Relaxed structures: Cmcm Sr2Ta2O7(010) on R-3c AlF3(10-14)

3 cells of Sr2Ta2O7(010) on 2 of AlF3(10-14), with [10-1] along [20-2-1]; the film is strained by +0.3% and −1.9% in the plane and +0.7% along its normal. The learned potential PET-MAD placed the film on the substrate, for up to three pairs of terminations. DFT then relaxed up to 6 Å on each side of the interface, with the rest of the substrate held and the rest of the film rigid, and the same atoms of each slab alone.

The interface (32 Al, 96 F, 84 O, 24 Sr and 24 Ta atoms), relaxed in r2SCAN+rVV10:
260
Lattice="0 6.9255 0 -9.5902 0 0 0 0 60.48" pbc="T T F"
F -7.95 1.26 7.377
F -3.155 1.26 7.377
F -6.472 4.708 7.356
F -1.677 4.708 7.356
Al -7.239 1.037 8.846
Al -2.444 1.037 8.846
Al -7.151 4.495 8.841
Al -2.356 4.495 8.841
F -6.693 2.757 8.945
F -1.898 2.757 8.945
F -7.683 6.22 8.944
F -2.888 6.22 8.944
F -5.718 0.62 9.705
F -0.922 0.62 9.705
F -8.667 4.078 9.704
F -3.872 4.078 9.704
F -8.187 1.332 10.314
F -3.392 1.332 10.314
F -6.195 4.795 10.305
F -1.4 4.795 10.305
Al -4.818 0.869 11.272
Al -0.022 0.869 11.272
F -5.299 2.608 11.292
F -0.504 2.608 11.292
Al -9.569 4.331 11.27
Al -4.774 4.331 11.27
F -9.09 6.071 11.292
F -4.295 6.071 11.292
F -6.269 0.449 12.237
F -1.473 0.449 12.237
F -8.12 3.911 12.238
F -3.325 3.911 12.238
F -8.658 1.129 12.788
F -3.863 1.129 12.788
F -5.729 4.591 12.786
F -0.934 4.591 12.786
Al -7.193 0.713 13.766
Al -2.398 0.713 13.766
F -6.708 2.445 13.766
F -1.913 2.445 13.766
Al -7.193 4.176 13.766
Al -2.398 4.176 13.766
F -7.677 5.907 13.766
F -2.882 5.907 13.766
F -5.752 0.306 14.761
F -0.957 0.306 14.761
F -8.634 3.769 14.761
F -3.839 3.769 14.761
F -8.149 0.977 15.265
F -3.354 0.977 15.265
F -6.236 4.44 15.265
F -1.441 4.44 15.265
Al -4.795 0.571 16.26
Al 0 0.571 16.26
F -5.28 2.302 16.26
F -0.484 2.302 16.26
Al -4.795 4.033 16.26
Al 0 4.033 16.26
F -9.106 5.765 16.26
F -4.311 5.765 16.26
F -6.236 0.164 17.255
F -1.441 0.164 17.255
F -8.149 3.627 17.255
F -3.354 3.627 17.255
F -8.634 0.835 17.759
F -3.839 0.835 17.759
F -5.752 4.298 17.759
F -0.957 4.298 17.759
Al -7.193 0.428 18.754
Al -2.398 0.428 18.754
F -6.708 2.159 18.754
F -1.913 2.159 18.754
Al -7.193 3.891 18.754
Al -2.398 3.891 18.754
F -7.677 5.622 18.754
F -2.882 5.622 18.754
F -5.752 0.021 19.749
F -0.957 0.021 19.749
F -8.634 3.484 19.749
F -3.839 3.484 19.749
F -8.149 0.692 20.253
F -3.354 0.692 20.253
F -6.236 4.155 20.253
F -1.441 4.155 20.253
Al -4.795 0.285 21.249
Al 0 0.285 21.249
F -5.28 2.017 21.249
F -0.484 2.017 21.249
Al -4.795 3.748 21.249
Al 0 3.748 21.249
F -9.106 5.479 21.249
F -4.311 5.479 21.249
F -3.335 3.324 22.203
F -8.1 3.37 22.191
F -6.247 6.807 22.238
F -1.46 6.8 22.214
F -0.958 4.014 22.748
F -8.629 0.528 22.761
F -3.831 0.538 22.76
F -5.734 3.991 22.79
F -1.887 1.852 23.731
Al -2.408 3.573 23.708
F -2.884 5.308 23.723
Al -7.182 0.144 23.757
Al -2.381 0.117 23.752
F -6.71 1.873 23.761
Al -7.211 3.579 23.753
F -7.606 5.321 23.806
F -8.773 3.158 24.549
F -3.89 3.076 24.625
F -0.87 6.609 24.615
F -5.676 6.768 24.675
F -8.138 0.386 25.289
F -3.301 0.404 25.314
F -1.514 3.843 25.262
F -6.245 3.752 25.384
F -4.208 5.142 25.953
Al -0.082 3.312 26.139
F -8.991 5.077 26.107
F -0.65 1.61 26.24
Al -4.638 3.448 26.198
Al -4.77 6.801 26.237
Al -0.011 6.831 26.211
F -5.145 1.668 26.527
F -8.185 2.724 26.803
F -1.465 6.22 26.948
F -6.276 6.321 27.002
F -3.226 3.041 27.091
O -0.537 3.822 27.98
O -8.777 6.854 28.032
O -5.214 4.08 28.059
Sr -7.582 4.514 28.061
O -4.011 6.559 28.106
O -2.077 1.497 28.71
O -6.778 2.035 28.708
Sr -4.42 1.908 29.028
Sr -1.373 6.26 29.2
Ta -4.604 5.296 29.314
Ta -7.775 0.759 29.415
Ta -1.289 2.929 29.417
O -2.938 4.206 29.673
O -6.324 6.248 29.729
O -9.298 1.907 29.96
O -5.309 4.043 31.039
O -3.808 6.496 30.99
O -0.671 4.178 31.065
O -8.665 6.454 31.051
O -2.188 1.952 31.236
O -6.977 1.614 31.264
Ta -6.189 2.94 32.333
Sr -2.996 4.129 32.343
Ta -9.381 5.277 32.337
Sr -6.19 6.392 32.333
Ta -2.997 0.681 32.362
Sr -9.375 1.807 32.42
O -7.784 4.119 32.496
O -1.419 6.427 32.53
O -4.595 1.802 32.597
O -6.994 1.807 33.844
O -2.203 1.808 33.844
O -5.4 4.117 33.844
O -0.601 4.115 33.844
O -8.597 6.425 33.844
O -3.798 6.424 33.844
O -9.395 1.807 35.125
O -3.002 4.116 35.125
O -6.199 6.424 35.125
Ta -7.796 0.654 35.344
Sr -4.6 1.809 35.31
Ta -1.403 2.963 35.344
Sr -7.797 4.117 35.31
Ta -4.6 5.271 35.344
Sr -1.404 6.426 35.31
O -2.222 1.76 36.564
O -6.975 1.857 36.563
O -5.418 4.068 36.564
O -0.581 4.165 36.563
O -8.615 6.377 36.564
O -3.778 6.474 36.563
O -4.599 1.81 37.933
O -7.795 4.118 37.933
O -1.402 6.427 37.933
Ta -3.001 0.656 38.218
Ta -6.198 2.965 38.218
Ta -9.395 5.273 38.218
O -6.957 1.849 39.499
O -2.243 1.772 39.5
O -5.439 4.08 39.5
O -0.564 4.157 39.499
O -8.636 6.389 39.5
O -3.761 6.466 39.499
Sr -9.395 1.81 39.693
Sr -3.002 4.119 39.693
Sr -6.198 6.427 39.693
Sr -3.002 0.654 41.679
Sr -6.199 2.962 41.679
Sr -9.395 5.271 41.679
O -5.439 0.616 41.877
O -0.563 0.693 41.876
O -8.636 2.924 41.877
O -3.76 3.002 41.876
O -2.242 5.232 41.877
O -6.957 5.31 41.876
Ta -9.396 1.808 43.158
Ta -3.002 4.116 43.158
Ta -6.199 6.425 43.158
O -7.795 0.656 43.444
O -1.402 2.964 43.444
O -4.599 5.273 43.444
O -5.42 0.606 44.814
O -0.58 0.702 44.814
O -8.617 2.914 44.814
O -3.777 3.01 44.814
O -2.224 5.223 44.814
O -6.973 5.319 44.814
Ta -4.6 1.809 46.032
Ta -7.796 4.117 46.032
Ta -1.403 6.426 46.032
Sr -7.797 0.654 46.066
Sr -1.403 2.963 46.066
Sr -4.6 5.271 46.066
O -3.001 0.654 46.253
O -6.197 2.963 46.253
O -9.394 5.271 46.253
O -5.396 0.652 47.534
O -0.605 0.654 47.534
O -8.593 2.961 47.534
O -3.802 2.963 47.534
O -6.998 5.271 47.534
O -2.199 5.269 47.534
O -7.797 0.653 48.814
O -1.403 2.961 48.814
O -4.6 5.27 48.814
Sr -2.998 0.657 49.021
Ta -9.392 1.81 49.027
Sr -6.195 2.966 49.021
Ta -2.999 4.118 49.027
Sr -9.392 5.274 49.021
Ta -6.196 6.427 49.027
O -0.619 0.63 50.266
O -5.38 0.685 50.26
O -3.815 2.939 50.266
O -8.577 2.993 50.26
O -7.012 5.247 50.266
O -2.183 5.302 50.26
O -3.001 0.658 51.635
O -6.197 2.966 51.635
O -9.394 5.275 51.635
Ta -4.598 1.811 51.995
Ta -7.795 4.119 51.995
Ta -1.402 6.428 51.995
Sr -7.799 0.656 52.623
Sr -1.405 2.965 52.623
Sr -4.602 5.273 52.623
O -5.415 0.629 53.115
O -0.59 0.677 53.125
O -8.612 2.938 53.115
O -3.787 2.986 53.125
O -2.218 5.246 53.115
O -6.984 5.294 53.125

The strained slab of Cmcm Sr2Ta2O7(010) alone (84 O, 24 Sr and 24 Ta atoms), relaxed in r2SCAN+rVV10:
132
Lattice="0 6.9255 0 -9.5902 0 0 0 0 38.4" pbc="T T F"
O -4.167 0.663 6.739
O -0.972 2.969 6.74
O -7.366 5.278 6.738
O -8.946 0.627 6.821
O -5.746 2.939 6.822
O -2.553 5.244 6.824
Sr -6.549 0.635 7.201
Sr -3.352 2.942 7.223
Sr -0.157 5.25 7.209
Ta -0.179 1.825 7.918
Ta -6.574 4.135 7.918
Ta -3.377 6.443 7.918
O -1.801 0.703 8.277
O -8.194 3.011 8.275
O -5.001 5.325 8.277
O -4.199 0.706 9.609
O -1.004 3.014 9.608
O -7.4 5.32 9.609
O -9.036 0.764 9.677
O -5.837 3.073 9.676
O -2.643 5.379 9.676
Sr -1.808 0.709 10.885
Ta -5.003 1.862 10.875
Sr -8.201 3.018 10.884
Ta -1.806 4.17 10.876
Sr -5.005 5.327 10.885
Ta -8.2 6.479 10.875
O -6.597 0.703 11.075
O -3.401 3.011 11.077
O -0.205 5.321 11.076
O -8.998 0.709 12.372
O -4.207 0.707 12.372
O -5.801 3.017 12.372
O -1.01 3.015 12.372
O -7.403 5.324 12.372
O -2.604 5.326 12.372
O -1.806 0.708 13.653
O -8.199 3.016 13.653
O -5.003 5.324 13.653
Sr -6.601 0.709 13.838
Sr -3.404 3.018 13.838
Sr -0.207 5.326 13.838
Ta -0.208 1.863 13.872
Ta -6.601 4.172 13.872
Ta -3.405 6.48 13.872
O -8.979 0.66 15.092
O -4.226 0.757 15.091
O -5.783 2.969 15.092
O -1.03 3.066 15.091
O -2.586 5.277 15.092
O -7.423 5.374 15.091
O -6.602 0.71 16.46
O -3.406 3.019 16.46
O -0.209 5.327 16.46
Ta -5.003 1.865 16.746
Ta -1.806 4.174 16.746
Ta -8.2 6.482 16.746
O -8.958 0.672 18.028
O -4.244 0.749 18.027
O -5.762 2.981 18.028
O -1.047 3.058 18.027
O -2.565 5.289 18.028
O -7.44 5.366 18.027
Sr -1.806 0.711 18.221
Sr -8.199 3.019 18.221
Sr -5.003 5.328 18.221
Sr -5.003 1.863 20.206
Sr -1.806 4.171 20.206
Sr -8.199 6.48 20.206
O -2.565 1.824 20.405
O -7.441 1.902 20.403
O -8.959 4.133 20.405
O -4.244 4.211 20.403
O -5.762 6.441 20.405
O -1.047 6.519 20.403
Ta -1.805 0.708 21.686
Ta -8.199 3.017 21.686
Ta -5.002 5.325 21.686
O -0.209 1.865 21.972
O -6.602 4.173 21.972
O -3.406 6.481 21.972
O -2.584 1.815 23.342
O -7.425 1.911 23.342
O -8.977 4.123 23.342
O -4.228 4.219 23.342
O -5.781 6.432 23.342
O -1.031 6.528 23.342
Ta -6.601 0.709 24.56
Sr -0.207 1.863 24.594
Ta -3.405 3.018 24.56
Sr -6.601 4.172 24.594
Ta -0.208 5.326 24.56
Sr -3.404 6.48 24.594
O -5.004 1.863 24.781
O -1.807 4.172 24.781
O -8.2 6.48 24.781
O -7.399 1.863 26.062
O -2.608 1.861 26.061
O -9.002 4.17 26.061
O -4.203 4.171 26.062
O -5.805 6.478 26.061
O -1.006 6.48 26.062
O -0.207 1.862 27.342
O -6.601 4.17 27.342
O -3.404 6.479 27.342
Sr -5.006 1.866 27.549
Sr -1.809 4.175 27.549
Sr -8.203 6.483 27.549
Ta -1.809 0.71 27.555
Ta -8.202 3.019 27.555
Ta -5.005 5.327 27.555
O -7.386 1.839 28.794
O -2.624 1.894 28.788
O -4.189 4.148 28.794
O -9.018 4.202 28.788
O -5.821 6.511 28.788
O -0.992 6.456 28.794
O -5.004 1.867 30.163
O -1.807 4.175 30.163
O -8.2 6.484 30.163
Ta -6.603 0.711 30.523
Ta -3.406 3.02 30.523
Ta -0.209 5.328 30.523
Sr -0.205 1.865 31.15
Sr -6.599 4.174 31.15
Sr -3.402 6.482 31.15
O -2.589 1.838 31.643
O -8.983 4.147 31.643
O -5.786 6.455 31.643
O -7.414 1.886 31.653
O -4.217 4.194 31.653
O -1.021 6.503 31.653

The interface (32 Al, 96 F, 84 O, 24 Sr and 24 Ta atoms), relaxed in r2SCAN+rVV10:
260
Lattice="0 6.9255 0 -9.5902 0 0 0 0 60.48" pbc="T T F"
F -7.52 1.108 7.276
F -2.725 1.108 7.276
F -6.388 4.782 7.513
F -1.593 4.782 7.513
Al -7.21 1 8.887
Al -2.415 1 8.887
Al -7.179 4.502 8.944
Al -2.384 4.502 8.944
F -6.756 2.754 9.007
F -1.961 2.754 9.007
F -7.77 6.205 9.027
F -2.975 6.205 9.027
F -5.715 0.606 9.782
F -0.92 0.606 9.782
F -8.71 4.073 9.781
F -3.915 4.073 9.781
F -8.21 1.327 10.334
F -3.415 1.327 10.334
F -6.23 4.785 10.413
F -1.435 4.785 10.413
Al -4.813 0.862 11.346
Al -0.018 0.862 11.346
F -5.307 2.594 11.365
F -0.512 2.594 11.365
Al -9.578 4.321 11.357
Al -4.783 4.321 11.357
F -9.1 6.06 11.379
F -4.305 6.06 11.379
F -6.276 0.455 12.314
F -1.481 0.455 12.314
F -8.109 3.909 12.315
F -3.314 3.909 12.315
F -8.633 1.135 12.844
F -3.838 1.135 12.844
F -5.738 4.587 12.87
F -0.943 4.587 12.87
Al -7.193 0.713 13.85
Al -2.398 0.713 13.85
F -6.708 2.445 13.85
F -1.913 2.445 13.85
Al -7.193 4.176 13.85
Al -2.398 4.176 13.85
F -7.677 5.907 13.85
F -2.882 5.907 13.85
F -5.752 0.306 14.845
F -0.957 0.306 14.845
F -8.634 3.769 14.845
F -3.839 3.769 14.845
F -8.149 0.977 15.349
F -3.354 0.977 15.349
F -6.236 4.44 15.349
F -1.441 4.44 15.349
Al -4.795 0.571 16.344
Al 0 0.571 16.344
F -5.28 2.302 16.344
F -0.484 2.302 16.344
Al -4.795 4.033 16.344
Al 0 4.033 16.344
F -9.106 5.765 16.344
F -4.311 5.765 16.344
F -6.236 0.164 17.34
F -1.441 0.164 17.34
F -8.149 3.627 17.34
F -3.354 3.627 17.34
F -8.634 0.835 17.844
F -3.839 0.835 17.844
F -5.752 4.298 17.844
F -0.957 4.298 17.844
Al -7.193 0.428 18.839
Al -2.398 0.428 18.839
F -6.708 2.159 18.839
F -1.913 2.159 18.839
Al -7.193 3.891 18.839
Al -2.398 3.891 18.839
F -7.677 5.622 18.839
F -2.882 5.622 18.839
F -5.752 0.021 19.834
F -0.957 0.021 19.834
F -8.634 3.484 19.834
F -3.839 3.484 19.834
F -8.149 0.692 20.338
F -3.354 0.692 20.338
F -6.236 4.155 20.338
F -1.441 4.155 20.338
Al -4.795 0.285 21.333
Al 0 0.285 21.333
F -5.28 2.017 21.333
F -0.484 2.017 21.333
Al -4.795 3.748 21.333
Al 0 3.748 21.333
F -9.106 5.479 21.333
F -4.311 5.479 21.333
F -8.138 3.346 22.324
F -3.331 3.339 22.295
F -6.279 6.836 22.287
F -1.468 6.783 22.275
F -3.842 0.545 22.832
F -5.761 4.001 22.845
F -0.967 4.012 22.842
F -8.651 0.544 22.871
Al -7.178 0.13 23.841
Al -2.385 0.114 23.788
F -1.908 1.85 23.814
Al -7.205 3.614 23.845
Al -2.413 3.582 23.834
F -7.666 5.346 23.847
F -2.904 5.317 23.81
F -6.773 1.869 23.91
F -5.613 6.635 24.63
F -3.921 3.151 24.705
F -0.905 6.543 24.709
F -8.71 3.311 24.767
F -3.278 0.381 25.345
F -6.245 3.858 25.376
F -1.489 3.867 25.392
F -8.138 0.306 25.478
F -0.593 1.683 26.049
F -5.403 1.625 26.19
Al -4.715 6.785 26.224
Al -0.027 3.342 26.324
Al -4.784 3.374 26.295
F -4.155 5.079 26.328
Al -0.159 6.913 26.283
F -9.242 5.132 26.611
F -6.196 6.191 26.898
F -3.331 2.768 27.032
F -8.109 2.865 27.092
F -1.569 6.51 27.184
O -4.251 0.376 28.066
Sr -6.803 1.058 28.149
O -5.607 3.401 28.121
O -9.171 0.626 28.15
O -0.787 3.107 28.194
O -2.728 4.973 28.801
O -7.618 5.502 28.793
Sr -0.384 5.379 29.113
Sr -3.421 2.805 29.28
Ta -0.191 1.844 29.401
Ta -6.612 4.235 29.497
Ta -3.511 6.407 29.504
O -1.858 0.754 29.759
O -8.061 2.799 29.816
O -5.103 5.403 30.042
O -9.082 0.603 31.13
O -4.129 0.743 31.147
O -5.721 3.018 31.141
O -0.995 3.058 31.074
O -7.421 5.099 31.342
O -2.621 5.433 31.325
Sr -1.804 0.687 32.428
Ta -5.009 1.836 32.422
Sr -8.202 2.95 32.417
Ta -1.805 4.165 32.447
Ta -8.203 6.424 32.418
Sr -5.018 5.29 32.503
O -6.605 0.677 32.58
O -3.38 2.984 32.622
O -0.208 5.288 32.683
O -8.992 0.677 33.93
O -4.2 0.675 33.93
O -5.795 2.986 33.93
O -1.004 2.984 33.93
O -7.397 5.292 33.93
O -2.598 5.294 33.93
O -1.8 0.676 35.211
O -8.193 2.984 35.211
O -4.996 5.293 35.211
Sr -6.594 0.677 35.396
Ta -0.202 1.831 35.43
Sr -3.397 2.986 35.396
Ta -6.595 4.14 35.43
Sr -0.201 5.295 35.396
Ta -3.398 6.448 35.43
O -8.973 0.628 36.65
O -4.22 0.726 36.649
O -5.776 2.937 36.65
O -1.023 3.034 36.649
O -2.58 5.245 36.65
O -7.417 5.343 36.649
O -6.596 0.678 38.019
O -3.399 2.987 38.019
O -0.203 5.295 38.019
Ta -4.997 1.834 38.304
Ta -1.8 4.142 38.304
Ta -8.193 6.45 38.304
O -8.952 0.64 39.586
O -4.237 0.717 39.585
O -5.755 2.949 39.586
O -1.04 3.026 39.585
O -7.434 5.334 39.585
O -2.558 5.257 39.586
Sr -1.8 0.679 39.779
Sr -8.193 2.987 39.779
Sr -4.996 5.296 39.779
Sr -4.996 1.831 41.765
Sr -1.799 4.14 41.765
Sr -8.193 6.448 41.765
O -2.559 1.793 41.963
O -7.435 1.871 41.962
O -8.953 4.101 41.963
O -4.238 4.179 41.962
O -5.756 6.41 41.963
O -1.041 6.487 41.962
Ta -1.799 0.676 43.244
Ta -8.193 2.985 43.244
Ta -4.996 5.293 43.244
O -0.203 1.833 43.53
O -6.596 4.141 43.53
O -3.399 6.45 43.53
O -2.578 1.783 44.9
O -7.418 1.879 44.9
O -8.971 4.091 44.9
O -4.221 4.188 44.9
O -5.774 6.4 44.9
O -1.025 6.496 44.9
Ta -6.595 0.677 46.118
Ta -3.398 2.986 46.118
Ta -0.202 5.294 46.118
Sr -0.201 1.832 46.152
Sr -6.595 4.14 46.152
Sr -3.398 6.448 46.152
O -4.997 1.832 46.339
O -1.801 4.14 46.339
O -8.194 6.449 46.339
O -7.393 1.831 47.62
O -2.602 1.83 47.62
O -8.995 4.138 47.62
O -4.196 4.14 47.62
O -5.799 6.446 47.62
O -1 6.448 47.62
O -0.201 1.83 48.9
O -6.595 4.138 48.9
O -3.398 6.447 48.9
Ta -1.802 0.678 49.113
Sr -5 1.834 49.107
Ta -8.196 2.987 49.113
Sr -1.803 4.143 49.107
Ta -4.999 5.295 49.113
Sr -8.196 6.451 49.107
O -2.618 1.862 50.346
O -9.012 4.17 50.346
O -5.815 6.479 50.346
O -7.379 1.807 50.352
O -4.183 4.116 50.352
O -0.986 6.424 50.352
O -4.998 1.835 51.721
O -1.801 4.143 51.721
O -8.194 6.452 51.721
Ta -6.596 0.679 52.081
Ta -3.399 2.988 52.081
Ta -0.203 5.296 52.081
Sr -0.199 1.833 52.709
Sr -6.592 4.142 52.709
Sr -3.396 6.45 52.709
O -2.583 1.806 53.201
O -7.408 1.854 53.211
O -8.976 4.115 53.201
O -4.211 4.163 53.211
O -5.78 6.423 53.201
O -1.014 6.471 53.211

The interface (32 Al, 96 F, 84 O, 24 Sr and 24 Ta atoms), relaxed in r2SCAN+rVV10:
260
Lattice="0 6.9255 0 -9.5902 0 0 0 0 61.44" pbc="T T F"
F -7.792 1.222 6.84
F -2.997 1.222 6.84
F -6.761 4.644 6.777
F -1.966 4.644 6.777
Al -7.195 4.487 8.349
Al -2.4 4.487 8.349
Al -7.208 1.036 8.364
Al -2.413 1.036 8.364
F -6.686 2.762 8.481
F -1.89 2.762 8.481
F -7.676 6.228 8.485
F -2.881 6.228 8.485
F -5.689 0.614 9.214
F -0.893 0.614 9.214
F -8.694 4.067 9.215
F -3.899 4.067 9.215
F -8.18 1.339 9.821
F -3.385 1.339 9.821
F -6.201 4.794 9.795
F -1.406 4.794 9.795
Al -4.806 0.865 10.782
Al -0.011 0.865 10.782
F -5.294 2.599 10.812
F -0.499 2.599 10.812
Al -9.583 4.33 10.778
Al -4.788 4.33 10.778
F -9.085 6.067 10.801
F -4.29 6.067 10.801
F -6.263 0.437 11.745
F -1.468 0.437 11.745
F -8.127 3.915 11.753
F -3.332 3.915 11.753
F -8.654 1.125 12.296
F -3.859 1.125 12.296
F -5.745 4.593 12.287
F -0.95 4.593 12.287
Al -7.193 0.713 13.274
Al -2.398 0.713 13.274
F -6.708 2.445 13.274
F -1.913 2.445 13.274
Al -7.193 4.176 13.274
Al -2.398 4.176 13.274
F -7.677 5.907 13.274
F -2.882 5.907 13.274
F -5.752 0.306 14.269
F -0.957 0.306 14.269
F -8.634 3.769 14.269
F -3.839 3.769 14.269
F -8.149 0.977 14.773
F -3.354 0.977 14.773
F -6.236 4.44 14.773
F -1.441 4.44 14.773
Al -4.795 0.571 15.768
Al 0 0.571 15.768
F -5.28 2.302 15.768
F -0.484 2.302 15.768
Al -4.795 4.033 15.768
Al 0 4.033 15.768
F -9.106 5.765 15.768
F -4.311 5.765 15.768
F -6.236 0.164 16.764
F -1.441 0.164 16.764
F -8.149 3.627 16.764
F -3.354 3.627 16.764
F -8.634 0.835 17.268
F -3.839 0.835 17.268
F -5.752 4.298 17.268
F -0.957 4.298 17.268
Al -7.193 0.428 18.263
Al -2.398 0.428 18.263
F -6.708 2.159 18.263
F -1.913 2.159 18.263
Al -7.193 3.891 18.263
Al -2.398 3.891 18.263
F -7.677 5.622 18.263
F -2.882 5.622 18.263
F -5.752 0.021 19.258
F -0.957 0.021 19.258
F -8.634 3.484 19.258
F -3.839 3.484 19.258
F -8.149 0.692 19.762
F -3.354 0.692 19.762
F -6.236 4.155 19.762
F -1.441 4.155 19.762
Al -4.795 0.285 20.757
Al 0 0.285 20.757
F -5.28 2.017 20.757
F -0.484 2.017 20.757
Al -4.795 3.748 20.757
Al 0 3.748 20.757
F -9.106 5.479 20.757
F -4.311 5.479 20.757
F -1.438 6.806 21.738
F -8.198 3.327 21.807
F -3.427 3.331 21.845
F -6.189 6.802 21.823
F -3.82 0.562 22.248
F -5.801 4.019 22.218
F -1.007 4.015 22.22
F -8.606 0.543 22.281
Al -2.376 0.15 23.226
F -2.903 5.354 23.248
Al -7.14 0.143 23.327
F -6.687 1.879 23.275
F -1.916 1.894 23.274
Al -7.208 3.611 23.265
Al -2.428 3.623 23.302
F -7.677 5.355 23.258
F -0.907 6.677 24.209
F -8.539 3.18 24.394
F -5.739 6.695 24.462
F -3.722 3.305 24.572
F -1.329 3.942 24.637
F -3.267 0.399 24.724
F -6.188 3.958 24.658
F -8.076 0.385 24.85
Al -9.573 6.877 25.693
F -5.227 1.779 25.777
Al -0.081 3.522 25.79
F -8.884 5.157 25.774
Al -4.562 0.111 25.863
F -0.198 1.738 25.891
Al -5.013 3.561 25.883
F -4.428 5.255 26.013
F -0.97 6.5 26.948
F -1.036 3.808 27.113
F -3.719 0.463 27.241
F -6.048 3.67 27.19
O -8.978 2.78 28.941
O -5.943 0.58 28.996
O -2.851 5.264 29.013
O -4.228 2.829 29.187
Sr -0.463 5.119 29.17
O -7.644 5.253 29.185
O -1.13 0.556 29.385
Sr -6.646 2.946 29.588
Sr -3.536 0.555 29.743
Ta -6.724 6.411 30.247
Ta -0.218 1.834 30.285
Ta -3.476 4.099 30.258
O -1.727 3.152 30.557
O -5.153 5.181 30.574
O -8.161 0.777 30.701
O -5.684 0.703 31.877
O -8.973 3.055 31.913
O -2.695 5.445 31.894
O -4.094 3.07 32.039
O -0.977 0.862 32.085
O -7.362 5.449 32.065
Sr -8.208 0.729 33.246
Ta -4.995 1.861 33.212
Sr -1.796 3.044 33.238
Ta -8.206 4.193 33.205
Sr -5.004 5.33 33.215
Ta -1.816 6.506 33.203
O -6.601 3.017 33.371
O -0.242 5.32 33.393
O -3.406 0.725 33.475
O -5.802 0.723 34.708
O -1.011 0.725 34.708
O -8.999 3.032 34.708
O -4.208 3.034 34.708
O -7.404 5.342 34.708
O -2.605 5.34 34.708
O -8.203 0.724 35.989
O -1.81 3.032 35.989
O -5.006 5.341 35.989
Sr -3.408 0.726 36.174
Ta -0.211 1.88 36.208
Sr -6.605 3.034 36.174
Ta -3.407 4.188 36.208
Sr -0.211 5.343 36.174
Ta -6.604 6.497 36.208
O -1.029 0.676 37.428
O -5.782 0.774 37.426
O -4.226 2.985 37.428
O -8.979 3.082 37.426
O -7.423 5.293 37.428
O -2.586 5.391 37.426
O -3.406 0.727 38.796
O -6.603 3.035 38.796
O -0.21 5.344 38.796
Ta -5.006 1.882 39.082
Ta -8.203 4.19 39.082
Ta -1.809 6.499 39.082
O -1.05 0.688 40.364
O -5.765 0.765 40.363
O -4.247 2.997 40.364
O -8.962 3.074 40.363
O -7.444 5.305 40.364
O -2.569 5.382 40.363
Sr -8.203 0.727 40.557
Sr -1.809 3.036 40.557
Sr -5.006 5.344 40.557
Sr -5.006 1.879 42.542
Sr -8.203 4.188 42.542
Sr -1.81 6.496 42.542
O -7.443 1.841 42.741
O -2.568 1.919 42.739
O -1.05 4.149 42.741
O -5.765 4.227 42.739
O -8.961 6.536 42.739
O -4.247 6.458 42.741
Ta -8.204 0.725 44.021
Ta -1.81 3.033 44.021
Ta -5.007 5.342 44.021
O -0.21 1.881 44.308
O -3.406 4.189 44.308
O -6.603 6.498 44.308
O -7.425 1.831 45.678
O -2.584 1.927 45.678
O -1.031 4.14 45.678
O -5.781 4.236 45.678
O -4.228 6.448 45.678
O -8.978 6.544 45.678
Ta -3.408 0.725 46.896
Sr -0.211 1.88 46.93
Ta -6.604 3.034 46.896
Sr -3.408 4.188 46.93
Ta -0.211 5.342 46.896
Sr -6.605 6.497 46.93
O -5.005 1.88 47.117
O -8.202 4.188 47.117
O -1.808 6.497 47.117
O -7.401 1.878 48.397
O -2.609 1.879 48.398
O -5.806 4.188 48.398
O -1.007 4.186 48.397
O -9.003 6.496 48.398
O -4.204 6.495 48.397
O -0.211 1.878 49.678
O -3.408 4.187 49.678
O -6.605 6.495 49.678
Ta -8.2 0.727 49.891
Sr -5.003 1.882 49.885
Ta -1.807 3.035 49.891
Sr -8.2 4.191 49.885
Ta -5.003 5.344 49.891
Sr -1.806 6.499 49.885
O -7.384 1.91 51.124
O -2.623 1.856 51.13
O -5.82 4.164 51.13
O -0.991 4.219 51.124
O -9.017 6.473 51.13
O -4.188 6.527 51.124
O -5.005 1.883 52.499
O -8.202 4.191 52.499
O -1.808 6.5 52.499
Ta -3.406 0.728 52.858
Ta -6.603 3.036 52.858
Ta -0.209 5.344 52.858
Sr -0.213 1.882 53.486
Sr -3.41 4.19 53.486
Sr -6.607 6.499 53.486
O -7.42 1.855 53.979
O -2.595 1.902 53.989
O -5.791 4.211 53.989
O -1.026 4.163 53.979
O -8.988 6.519 53.989
O -4.223 6.471 53.979
